Relaxed structures: amorphous SiO2/HfO2 with an oxide layer of 50% P and 50% Sn

Each slab has the added oxide between SiO2 below and HfO2 above. Learned potentials melted, quenched and relaxed it. DFT then relaxed only its middle, for up to 12 steps.

A slab (Hf24O114P4Si24Sn4), relaxed in r2SCAN:
170
Lattice="10.5 0 0 0 10.5 0 0 0 30" pbc="T T F"
O 4.412 6.795 5.495
O 7.144 5.593 5.596
O 6.762 8.245 5.634
O 9.366 8.758 5.643
O 7.743 0.365 5.829
O 1.712 7.989 5.825
O 1.966 5.513 6.031
Si 6.051 6.814 6.01
O 9.973 4.476 6.077
Si 2.872 6.86 6.215
Si 7.913 9.271 6.223
O 7.751 3.126 6.374
Si 8.308 4.665 6.4
O 5.55 1.588 6.505
Si 0.274 8.526 6.463
Si 7.18 1.645 6.704
Si 0.908 4.649 6.937
O 0.64 10.018 6.954
O 3.124 0.401 7.055
O 1.903 3.441 7.46
Si 4.538 0.977 7.622
O 5.881 6.712 7.622
O 10.245 7.582 7.663
O 8.402 5.485 7.797
O 3.268 7.054 7.793
Si 1.796 0.036 7.925
O 7.734 9.245 7.872
O 4.245 4.676 7.997
O 7.498 1.3 8.282
O 0.429 5.288 8.369
Si 4.544 6.226 8.38
Si 9.655 6.299 8.448
Si 3.195 3.532 8.472
O 5.365 10.351 8.473
O 4.045 2.17 8.58
O 1.057 1.199 8.82
Si 6.973 10.341 8.831
O 2.264 9.379 8.971
O 9.129 6.666 9.879
O 4.652 6.543 9.954
O 2.986 3.65 10.149
Si 0.726 1.432 10.37
O 7.306 10.276 10.387
O 9.739 0.841 10.469
Si 1.865 9.309 10.614
O 0.758 3.002 10.695
O 6.15 3.357 10.813
O 1.789 0.395 11.107
O 3.056 8.384 11.162
O 0.469 8.663 11.215
Si 8.445 0.488 11.344
Sn 4.428 2.798 11.31
Si 1.529 4.419 11.282
O 2.586 5.745 11.264
Si 9.233 5.911 11.322
Si 3.705 6.896 11.256
O 8.238 4.632 11.415
O 0.222 5.342 11.459
O 7.958 1.905 11.954
Si 7.344 3.414 11.963
O 8.971 7.163 12.302
O 4.38 1.26 12.431
Si 9.838 8.547 12.424
O 8.873 9.871 12.42
O 4.632 6.975 12.585
O 1.814 3.738 12.756
O 4.222 4.09 12.752
O 5.258 9.535 13.069
O 6.931 3.737 13.449
P 3.03 3.857 13.707
Si 5.166 8.029 13.705
Si 4.977 0.457 13.786
O 10.46 8.46 13.903
O 6.693 7.594 14.116
O 6.225 1.116 14.545
O 3.052 2.629 14.529
O 2.976 5.208 14.498
O 1.931 9.252 14.873
O 3.935 0.22 15.09
O 4.267 8.115 15.056
O 0.641 5.422 15.238
Sn 6.845 2.911 15.261
P 0.445 9.024 15.284
O 8.66 6.96 15.399
P 7.371 7.786 15.534
O 10.231 10.324 15.573
Si 3.327 9.274 15.732
P 2.059 5.35 15.812
O 7.52 9.269 15.866
O 8.131 1.612 16.196
O 5.14 3.286 16.155
O 0.366 7.965 16.34
O 7.685 4.308 16.38
Sn 9.449 5.367 16.464
O 2.56 6.555 16.538
Hf 3.584 2.076 16.551
O 2.328 4.062 16.588
O 6.45 7.153 16.557
O 1.723 1.139 16.747
Hf 10.052 1.408 16.98
O 10.194 3.484 16.965
O 3.088 9.15 17.306
Hf 6.979 0.351 17.383
O 4.884 0.9 17.571
O 0.331 5.778 18.035
O 8.347 5.908 18.1
O 8.822 0.084 18.279
Hf 1.761 7.445 18.288
O 5.679 5.748 18.447
O 6.174 9.187 18.361
O 0.792 9.281 18.4
O 6.71 2.179 18.514
Hf 1.277 3.797 18.503
Hf 6.997 4.171 18.519
Sn 6.932 7.353 18.54
O 3.082 2.524 18.583
O 0.439 1.932 18.713
Hf 1.865 0.482 18.775
O 2.659 5.321 19.032
O 3.355 7.727 19.52
Hf 4.887 1.944 19.628
O 8.487 7.756 19.743
Hf 9.843 9.317 19.797
O 3.459 0.32 19.923
Hf 4.305 5.821 19.898
Hf 9.621 5.776 19.869
Hf 4.722 9.258 19.865
O 8.177 4.375 20.009
O 5.367 3.905 20.093
O 0.529 7.469 20.145
O 0.491 4.277 20.239
O 5.763 7.458 20.33
O 0.657 0.208 20.39
O 5.93 0.389 20.355
O 9.844 2.224 21.942
O 9.843 5.722 21.942
O 9.843 9.223 21.942
O 4.59 2.225 21.966
O 4.589 5.724 21.965
O 4.589 9.224 21.966
O 7.117 2.226 22.15
O 1.871 5.719 22.149
O 1.872 2.217 22.151
O 7.116 5.724 22.15
O 1.872 9.22 22.152
O 7.114 9.225 22.152
Hf 0.758 0.469 22.43
Hf 6.002 0.475 22.447
Hf 0.757 3.968 22.427
Hf 6.002 3.974 22.448
Hf 0.757 7.469 22.427
Hf 6.002 7.473 22.448
Hf 3.337 2.218 23.549
Hf 8.594 2.223 23.53
Hf 3.336 5.718 23.547
Hf 8.594 5.722 23.529
Hf 3.338 9.218 23.549
Hf 8.593 9.223 23.53
O 4.633 0.472 23.922
O 9.885 0.473 23.898
O 4.633 3.972 23.923
O 9.888 3.97 23.898
O 4.633 7.47 23.922
O 9.887 7.474 23.897
O 2.189 0.468 23.97
O 7.446 0.476 23.965
O 2.19 3.968 23.965
O 7.448 3.975 23.966
O 2.189 7.468 23.965
O 7.447 7.473 23.964

A slab (Hf24O114P4Si24Sn4), relaxed in r2SCAN:
170
Lattice="10.5 0 0 0 10.5 0 0 0 30" pbc="T T F"
O 4.008 6.889 5.407
O 0.987 2.714 5.545
O 1.86 5.415 5.533
O 1.375 8.033 5.591
O 0.278 0.039 5.737
O 5.607 4.732 5.777
O 6.736 7.254 5.792
O 9.162 8.438 5.945
Si 2.464 6.873 6.004
O 5.872 1.86 6.128
Si 5.41 6.345 6.101
Si 0.933 4.253 6.166
Si 0.179 8.973 6.244
O 9.908 4.815 6.272
Si 1.073 1.298 6.396
O 6.916 9.828 6.39
O 2.594 0.757 6.618
Si 6.163 3.413 6.594
O 7.766 3.491 6.613
Si 7.649 8.38 6.582
Si 6.219 0.589 7.125
Si 8.824 4.387 7.412
O 2.664 7.051 7.624
O 1.383 4.031 7.696
O 5.21 6.527 7.7
O 4.829 0.07 7.821
O 0.377 8.959 7.842
O 0.527 1.597 7.926
Si 3.307 0.58 8.073
O 5.564 3.476 8.095
O 8.032 5.595 8.092
O 7.292 1.156 8.237
O 7.77 8.082 8.193
Si 3.836 6.4 8.551
O 3.392 2.081 8.695
Si 0.557 3.048 8.675
O 9.531 3.603 8.653
O 3.46 4.846 8.673
Si 4.21 3.451 8.959
O 2.446 10.055 9.035
Si 8.19 6.827 9.088
Si 1.12 9.14 9.255
O 9.626 6.811 9.792
Si 7.272 1.417 9.954
O 4.274 6.932 10.005
O 1.504 7.721 9.993
O 1.214 3.153 10.137
O 7.074 6.735 10.178
O 10.476 9.788 10.21
O 4.299 3.423 10.538
O 6.405 0.183 10.641
O 8.763 1.458 10.638
O 6.705 2.82 10.65
Si 5.646 6.762 10.866
Si 0.348 6.941 10.856
Si 5.574 3.701 11.45
O 0.745 5.471 11.392
Si 1.073 3.877 11.595
O 5.738 5.313 11.575
O 5.711 8.172 11.644
O 8.197 9.208 11.731
Si 9.812 9.447 11.658
Si 6.609 9.503 11.753
Si 9.398 1.721 12.137
O 10.427 7.98 12.054
O 10.337 3.029 12.242
O 10.121 0.302 12.519
O 2.384 3.759 12.523
O 5.033 3.336 12.926
O 8.185 1.987 13.234
O 6.031 9.971 13.229
Si 3.682 4.083 13.476
O 3.83 5.677 13.726
O 4.579 8.228 14.442
P 5.608 9.287 14.57
O 8.139 10.495 14.601
P 8.173 1.607 14.774
O 3.519 3.344 14.923
O 1.788 8.198 14.908
Sn 3.115 6.799 15.195
O 6.917 8.538 15.164
O 9.587 1.796 15.279
O 5.301 10.496 15.437
O 7.019 2.106 15.531
O 1.791 5.084 15.482
O 9.45 8.615 15.546
P 8.165 9.383 15.698
O 1.495 2.595 16.001
P 2.432 3.771 15.972
Sn 0.789 8.751 16.494
O 0.999 0.109 16.939
O 7.886 9.949 17.046
Sn 10.48 1.845 17.121
O 8.243 6.532 17.077
O 3.483 6.93 17.099
Sn 5.161 0.662 17.313
O 9.709 3.63 17.279
O 3.151 3.99 17.282
O 0.731 6.971 17.306
Hf 9.854 5.511 17.526
O 3.792 9.832 17.64
O 3.996 1.819 18.542
O 6.489 1.12 18.67
O 9.402 1.089 18.661
O 6.24 5.349 18.811
Hf 2.436 6.817 18.77
Hf 7.447 6.883 18.831
O 1.416 8.835 18.816
O 1.375 1.835 18.898
O 1.119 4.984 18.867
O 6.439 8.717 18.922
Hf 2.582 0.059 19.06
Hf 2.721 3.502 19.253
O 9.025 8.424 19.331
Hf 8 10.213 19.293
O 9.108 5.785 19.409
O 3.539 5.35 19.657
O 3.633 7.916 19.943
O 4.12 0.041 20.427
Hf 5.423 1.693 20.436
Hf 10.409 1.66 20.484
Hf 5.379 4.98 20.495
Hf 0.143 8.774 20.479
Hf 5.234 8.754 20.534
O 9.382 3.288 20.615
Hf 10.486 4.912 20.581
O 4.112 3.202 20.655
O 0.999 6.914 20.84
O 6.401 6.899 20.941
O 1.403 10.433 20.877
O 9.337 10.431 20.852
O 6.568 3.347 20.968
O 1.429 3.388 20.961
O 6.67 10.443 20.959
O 0.186 1.648 22.613
O 5.436 1.645 22.624
O 0.19 5.15 22.61
O 5.436 5.144 22.624
O 0.186 8.658 22.61
O 5.432 8.652 22.624
O 2.718 1.649 22.815
O 7.964 1.646 22.818
O 2.718 5.146 22.812
O 7.964 5.149 22.81
O 7.962 8.649 22.811
O 2.715 8.65 22.817
Hf 1.603 3.397 23.095
Hf 6.85 3.397 23.104
Hf 1.605 6.898 23.093
Hf 6.849 6.898 23.105
Hf 1.601 10.4 23.097
Hf 6.847 10.398 23.107
Hf 4.187 1.645 24.21
Hf 9.441 1.647 24.2
Hf 4.186 5.143 24.208
Hf 9.44 5.149 24.195
Hf 4.185 8.647 24.21
Hf 9.439 8.649 24.196
O 0.234 3.399 24.566
O 3.039 3.398 24.631
O 5.484 3.393 24.58
O 8.294 3.401 24.625
O 0.237 6.901 24.563
O 3.042 6.895 24.626
O 5.484 6.896 24.58
O 8.296 6.9 24.624
O 0.235 10.4 24.573
O 3.04 10.399 24.631
O 5.483 10.396 24.585
O 8.293 10.396 24.629

A slab (Hf24O114P4Si24Sn4), relaxed in r2SCAN:
170
Lattice="10.5 0 0 0 10.5 0 0 0 30" pbc="T T F"
O 7.545 0.778 5.308
O 10.329 0.141 5.424
O 1.851 8.677 5.536
O 4.796 1.503 5.652
O 2.276 0.732 5.802
O 6.737 3.185 5.82
O 2.401 5.958 5.754
Si 8.825 0.057 6.036
O 4.416 7.71 6.037
O 8.548 8.969 6.031
Si 6.364 1.635 6.065
Si 1.202 10.078 6.129
O 6.147 5.694 6.232
Si 2.773 7.508 6.189
O 2.776 3.269 6.312
Si 3.366 1.736 6.419
Si 2.027 4.667 6.721
O 0.393 4.509 6.768
Si 6.69 4.343 6.932
O 9.346 6.672 6.972
Si 5.548 6.995 6.993
Si 8.456 7.984 7.297
O 8.212 4.478 7.475
O 6.854 7.806 7.505
O 8.913 0.657 7.568
O 6.475 1.238 7.647
Si 9.656 5.201 7.583
O 0.888 9.844 7.72
O 2.497 7.604 7.789
O 3.584 1.217 7.934
O 5.593 3.934 8.075
O 2.55 5.073 8.21
O 4.798 6.534 8.354
Si 7.773 1.135 8.63
O 9.142 8.653 8.601
Si 3.217 6.475 8.7
Si 0.05 9.358 9.022
O 10.115 5.268 9.131
Si 4.088 1.264 9.453
O 8.258 2.333 9.602
Si 5.36 3.834 9.69
O 7.307 10.485 9.697
O 4.628 10.282 9.772
O 5.352 2.223 9.89
O 10.441 0.138 10.003
O 0.785 8.226 9.95
O 2.797 1.912 10.219
O 3.145 6.917 10.228
O 6.218 8.205 10.286
O 3.947 4.239 10.42
O 6.439 4.858 10.352
Si 6.045 9.81 10.453
Si 10.414 4.92 10.677
O 1.398 4.279 10.758
Si 2.688 3.347 11.003
Si 8.536 2.495 11.217
Sn 6.022 6.546 11.227
O 9.416 3.839 11.321
O 10.186 6.331 11.447
Si 0.434 7.767 11.481
Si 10.426 0.14 11.636
Si 3.265 7.413 11.773
O 9.267 1.232 11.938
O 3.782 8.915 11.999
O 5.969 10.251 12.018
O 7.165 2.715 12.06
O 10.162 9.078 12.105
O 1.308 0.618 12.31
O 1.766 7.412 12.346
O 4.439 6.445 12.367
O 7.584 6.699 12.403
O 2.683 2.908 12.565
Si 4.702 9.843 12.982
Si 2.383 1.438 13.216
O 3.79 0.648 13.306
Sn 6.892 3.374 13.845
P 7.841 6.401 13.893
O 8.156 4.89 14.044
O 5.093 3.813 14.329
O 9.054 7.232 14.291
O 5.252 9.094 14.263
O 1.74 1.562 14.697
O 6.61 6.699 14.711
O 3.309 5.842 14.908
O 7.425 2.015 15.159
O 0.454 3.697 15.286
O 1.23 7.335 15.277
P 1.329 2.64 15.807
P 2.562 6.821 15.823
Sn 5.422 7.891 15.832
Sn 9.944 7.913 15.944
Hf 4.308 4.368 16.05
O 3.434 8.06 16.085
O 9.606 9.787 16.1
O 2.736 3.152 16.298
P 6.831 2.14 16.597
O 5.698 1.137 16.814
O 6.261 3.561 16.763
O 0.686 1.774 16.938
O 5.331 6.035 16.871
O 6.571 8.86 17.014
O 2.395 6.006 17.12
O 9.626 6.526 17.214
O 7.958 1.769 17.577
Hf 9.832 0.446 17.744
Hf 6.192 10.325 18.342
O 0.606 9.652 18.412
O 4.31 4.11 18.466
O 7.98 4.248 18.631
O 4.423 9.549 18.56
Hf 6.156 5.367 18.683
O 8.193 9.88 18.722
O 0.896 4.609 18.894
Hf 9.521 5.607 18.941
Hf 2.809 5.546 19.047
O 7.548 6.709 19.235
O 9.785 1.88 19.549
O 4.698 6.512 19.533
O 6.113 1.706 19.703
O 2.337 7.323 19.711
O 2.623 1.979 19.842
Hf 7.952 2.846 20.028
O 9.939 7.23 20.002
Hf 4.394 2.822 20.117
Hf 0.926 2.987 20.125
Hf 4.204 8.416 20.101
Hf 8.146 8.445 20.134
Hf 0.916 8.733 20.106
O 6.151 4.204 20.517
O 6.205 9.23 20.461
O 9.562 4.223 20.658
O 2.769 4.35 20.678
O 2.66 9.622 20.705
O 9.692 9.648 20.747
O 0.922 3.089 22.268
O 4.423 3.088 22.266
O 7.926 3.09 22.264
O 0.915 8.34 22.261
O 4.425 8.338 22.261
O 7.935 8.34 22.261
O 0.923 0.367 22.455
O 4.424 0.364 22.457
O 7.926 0.367 22.452
O 0.921 5.614 22.457
O 4.422 5.613 22.458
O 7.923 5.616 22.453
Hf 6.173 4.5 22.748
Hf 9.671 4.498 22.748
Hf 9.674 9.748 22.746
Hf 2.671 9.753 22.744
Hf 6.176 9.751 22.742
Hf 2.67 4.499 22.751
Hf 4.424 1.835 23.847
Hf 7.926 1.834 23.846
Hf 0.92 7.087 23.845
Hf 4.423 7.086 23.844
Hf 7.925 7.086 23.844
Hf 0.922 1.833 23.85
O 2.673 3.129 24.223
O 6.175 3.128 24.219
O 9.669 3.126 24.222
O 2.669 8.379 24.212
O 6.176 8.379 24.212
O 9.674 8.377 24.224
O 2.673 0.687 24.271
O 6.175 0.686 24.27
O 9.673 0.683 24.273
O 2.671 5.939 24.273
O 6.173 5.938 24.271
O 9.67 5.934 24.273

A slab (Hf24O114P4Si24Sn4), relaxed in r2SCAN:
170
Lattice="10.5 0 0 0 10.5 0 0 0 30" pbc="T T F"
O 3.939 5.173 5.312
O 6.318 6.711 5.29
O 1.421 1.264 5.543
O 8.316 8.392 5.468
O 9.181 1.003 5.61
O 1.202 4.577 5.608
O 3.978 0.631 5.744
O 0.269 9.429 5.744
O 8.992 4.563 5.806
O 10.44 6.802 5.816
O 5.67 9.144 5.776
O 6.534 1.057 5.968
Si 5.37 5.598 5.981
Si 0.126 0.5 6.127
O 6.305 4.277 6.138
Si 6.825 8.054 6.051
Si 2.709 4.539 6.2
Si 9.786 8.22 6.174
Si 10.389 5.257 6.289
Si 5.329 0.082 6.419
Si 2.78 1.459 6.412
O 3.137 3.019 6.497
Si 7.97 1.132 6.691
Si 7.769 4.099 6.796
O 8.038 2.604 7.326
O 4.993 6.322 7.382
O 2.613 5.385 7.584
O 0.086 0.824 7.739
O 7.034 8.044 7.68
O 9.595 8.329 7.79
O 8.042 10.459 7.803
O 2.591 0.856 7.913
O 10.423 5.112 7.923
O 5.168 0.045 8.042
O 7.86 4.992 8.146
Si 3.793 6.082 8.425
Si 8.206 8.943 8.368
Si 1.27 0.757 8.84
Si 9.235 4.966 9.015
O 3.31 7.443 9.146
O 4.397 5.076 9.53
Si 5.107 0.271 9.635
O 1.132 9.864 9.646
O 9.408 3.619 9.909
O 1.321 1.926 9.958
O 8.155 8.868 9.958
O 4.32 1.628 10.132
O 9.107 6.169 10.101
O 6.619 0.574 10.151
O 4.52 9.426 10.375
Si 3.66 8.05 10.619
O 6.664 5.631 10.94
Si 5.075 5.387 10.963
Si 1.107 9.492 11.232
Si 8.163 5.971 11.42
O 4.43 6.839 11.43
O 2.309 8.429 11.44
Si 9.276 3.299 11.504
Si 8.552 8.868 11.515
Si 1.452 1.901 11.589
Si 4.441 2.393 11.593
Si 7.051 0.973 11.661
O 8.191 2.111 11.704
O 4.848 3.967 11.726
O 10.151 8.953 11.678
O 1.321 0.358 12.075
O 2.906 2.373 12.145
O 0.211 2.818 12.109
O 8.739 4.67 12.222
O 8.115 7.427 12.18
O 5.656 1.537 12.347
O 7.735 10.086 12.256
O 0.382 6.286 13.269
O 6.817 5.878 14.493
P 0.375 7.098 14.505
O 1.454 8.204 14.526
Sn 7.161 7.952 14.816
O 9.412 7.553 14.936
O 6.357 3.392 14.952
P 6.857 4.743 15.493
O 0.708 6.364 15.9
O 3.622 6.397 15.899
O 3.546 3.501 16
O 8.341 4.613 16.036
O 0.831 3.16 16.197
O 4.901 0.75 16.366
Sn 2.475 7.9 16.385
O 4.412 8.835 16.427
Sn 5.43 2.646 16.664
O 5.943 4.945 16.742
P 2.228 3.167 16.834
O 7.551 7.379 16.826
Hf 9.391 6.394 16.88
O 1.417 9.44 16.908
O 7.267 2.138 17.24
O 2.532 1.752 17.349
P 4.921 10.001 17.257
O 9.571 1.074 17.368
Hf 9.405 3.111 17.362
Hf 3.97 5.359 17.503
O 6.389 9.789 17.763
Hf 0.964 0.597 17.851
O 2.284 4.29 17.882
O 9.769 4.977 18.218
O 2.405 6.878 18.204
O 4.766 3.296 18.454
O 9.551 7.541 18.465
O 4.05 10.121 18.521
Hf 7.543 8.197 18.724
O 0.477 2.525 18.818
Hf 7.732 1.082 18.953
O 8.65 9.806 19.146
O 8.505 2.904 19.19
O 4.49 6.175 19.297
O 7.54 6.302 19.512
O 1.104 10.392 19.641
O 6.052 1.125 20.045
Hf 2.407 6.442 20.145
Hf 9.709 6.258 20.184
O 6.039 8.357 20.215
Hf 4.791 2.819 20.41
O 0.87 5.001 20.397
Hf 10.054 3.021 20.484
O 0.776 7.681 20.479
Hf 10.134 9.505 20.543
Hf 4.544 9.816 20.472
Sn 5.919 6.26 20.672
O 9.153 1.088 20.88
O 6.041 4.309 20.936
O 3.424 4.519 20.946
O 3.64 1.109 20.974
O 8.872 4.578 21.034
O 8.762 7.994 20.995
O 3.438 8.148 20.96
O 4.806 2.804 22.595
O 10.055 2.803 22.593
O 4.806 6.309 22.594
O 10.056 6.313 22.59
O 4.806 9.81 22.594
O 10.057 9.81 22.592
O 2.278 2.813 22.788
O 7.528 2.814 22.788
O 2.279 6.313 22.789
O 7.527 6.313 22.787
O 2.278 9.812 22.787
O 7.53 9.811 22.788
Hf 3.394 1.063 23.077
Hf 8.644 1.063 23.075
Hf 3.393 4.563 23.081
Hf 8.642 4.564 23.077
Hf 3.393 8.064 23.078
Hf 8.644 8.063 23.075
Hf 0.808 2.81 24.177
Hf 6.058 2.81 24.179
Hf 0.807 6.312 24.177
Hf 6.058 6.312 24.179
Hf 0.808 9.811 24.177
Hf 6.06 9.811 24.178
O 10.014 1.062 24.549
O 10.015 4.564 24.547
O 10.014 8.064 24.549
O 1.955 1.062 24.601
O 4.766 1.063 24.55
O 7.207 1.062 24.601
O 1.956 4.562 24.605
O 4.765 4.562 24.552
O 7.206 4.564 24.604
O 1.956 8.062 24.602
O 4.765 8.066 24.55
O 7.207 8.06 24.603

A slab (Hf24O114P4Si24Sn4), relaxed in r2SCAN:
170
Lattice="10.5 0 0 0 10.5 0 0 0 30" pbc="T T F"
O 1.486 5.811 5.27
O 2.027 2.975 5.526
O 1.448 0.438 5.564
O 0.643 8.482 5.626
O 9.312 0.175 5.945
O 3.98 1.221 5.941
O 10.128 4.132 6.023
Si 1.259 4.335 5.983
O 6.756 0.891 6.107
Si 1.515 7.2 6.179
O 5.111 9.277 6.188
Si 0.287 9.986 6.186
Si 2.407 1.551 6.26
O 3.102 7.544 6.393
Si 5.26 0.381 6.512
Si 8.188 0.898 6.919
Si 4.492 8.036 7.071
O 8.543 2.497 7.245
O 7.865 5.227 7.199
Si 9.067 4.085 7.278
O 5.612 6.841 7.266
O 1.867 4.511 7.486
O 0.76 6.857 7.585
O 0.387 9.993 7.809
O 2.063 1.444 7.89
O 5.217 0.581 8.113
Si 6.961 6.324 8.065
O 8.077 10.421 8.264
Si 0.943 5.465 8.406
O 10.018 4.666 8.529
O 7.754 7.709 8.498
O 4.125 8.691 8.528
Si 0.948 0.635 8.81
Si 7.846 9.137 9.22
Si 4.861 9.972 9.221
O 10.302 1.632 9.446
O 6.415 5.586 9.456
O 1.551 5.79 9.84
O 6.336 9.358 9.858
O 1.721 0.028 10.017
O 4.054 6.464 10.11
O 9.143 8.871 10.185
O 4.149 0.088 10.491
Si 5.359 5.727 10.712
Si 2.584 6.659 10.724
O 2.284 8.237 10.759
Si 9.875 1.966 10.985
O 4.707 4.298 11.29
Si 1.842 9.668 11.339
O 9.287 3.458 11.365
O 8.741 0.911 11.502
Si 9.72 8.444 11.654
O 6.195 0.878 11.756
O 0.7 1.768 11.895
O 5.997 6.623 11.918
Si 4.597 0.416 12.034
O 0.345 9.586 12.027
O 0.066 7.105 12.068
O 2.466 6.135 12.25
O 4.168 1.923 12.503
Si 3.893 3.493 12.459
O 2.711 10.378 12.515
Si 7.531 1.114 12.582
O 8.415 8.363 12.552
Sn 6.475 8.398 12.695
O 2.3 3.564 12.785
O 4.907 9.504 12.852
Si 8.913 3.686 12.97
Si 1.295 6.834 13.156
Si 1.134 2.526 13.265
O 7.736 2.573 13.255
O 8.375 5.142 13.413
O 7.45 10.439 13.732
O 10.291 3.306 13.773
O 4.538 4.223 13.794
O 2.01 8.149 13.767
Sn 1.593 9.973 14.325
O 1.591 1.464 14.429
O 0.815 5.91 14.374
O 6.893 7.877 14.568
Sn 7.492 6.023 14.94
O 10.342 9.361 15.005
P 5.01 3.757 15.165
O 6.512 4.135 15.282
Sn 8.455 9.704 15.274
O 4.814 2.236 15.361
O 8.664 1.187 15.879
O 9.09 6.656 15.982
O 4.365 4.518 16.311
Hf 0.488 6.134 16.288
O 2.735 9.894 16.261
O 1.925 7.512 16.577
O 0.716 4.14 16.708
O 6.698 6.225 16.789
Hf 3.888 1.471 17.077
O 8.075 8.992 17.054
P 8.144 1.679 17.223
O 7.782 3.144 17.269
P 2.58 8.684 17.323
Hf 6.152 4.407 17.633
O 6.939 0.827 17.661
O 2.189 2.377 17.676
P 1.486 3.703 17.944
O 3.906 8.269 17.95
Hf 8.206 7.144 18.025
O 4.914 2.729 18.189
O 10.085 6.237 18.213
O 9.211 1.332 18.325
O 2.401 4.89 18.317
O 4.336 0.252 18.447
O 1.639 9.116 18.439
O 7.685 5.229 18.783
Hf 7.769 10.024 19.087
O 0.563 3.52 19.189
O 6.655 8.291 19.165
O 9.391 8.681 19.22
O 5.215 5.358 19.267
Hf 4.761 9.065 19.814
Hf 3.383 5.438 19.999
Hf 4.954 1.735 20.109
Hf 10.126 5.464 20.091
O 6.195 0.114 20.194
Hf 10.111 1.74 20.188
Hf 0.583 8.834 20.16
O 0.89 0.325 20.27
O 6.402 3.17 20.353
O 1.143 6.788 20.36
Hf 6.881 4.993 20.552
O 8.604 6.603 20.636
O 3.853 7.298 20.637
O 8.778 0.336 20.68
O 3.579 3.571 20.668
O 8.999 3.747 20.711
O 3.728 0.079 20.751
O 5.003 1.841 22.305
O 10.25 1.851 22.293
O 5.007 5.344 22.303
O 10.252 5.348 22.297
O 5.007 8.836 22.308
O 10.254 8.845 22.298
O 2.476 1.836 22.489
O 7.722 1.851 22.497
O 2.476 5.336 22.491
O 7.724 5.353 22.502
O 2.48 8.835 22.496
O 7.725 8.848 22.5
Hf 3.593 0.087 22.787
Hf 8.837 0.1 22.78
Hf 3.592 3.588 22.782
Hf 8.838 3.601 22.782
Hf 3.595 7.084 22.786
Hf 8.84 7.1 22.786
Hf 1.003 1.839 23.877
Hf 6.254 1.846 23.891
Hf 1.004 5.337 23.88
Hf 6.253 5.346 23.893
Hf 1.005 8.837 23.881
Hf 6.256 8.844 23.895
O 2.148 0.086 24.305
O 4.957 0.093 24.266
O 7.399 0.098 24.31
O 10.207 0.1 24.251
O 2.152 3.585 24.304
O 4.96 3.596 24.26
O 7.403 3.597 24.313
O 10.21 3.596 24.253
O 2.149 7.084 24.305
O 4.957 7.088 24.268
O 7.402 7.1 24.319
O 10.208 7.094 24.259
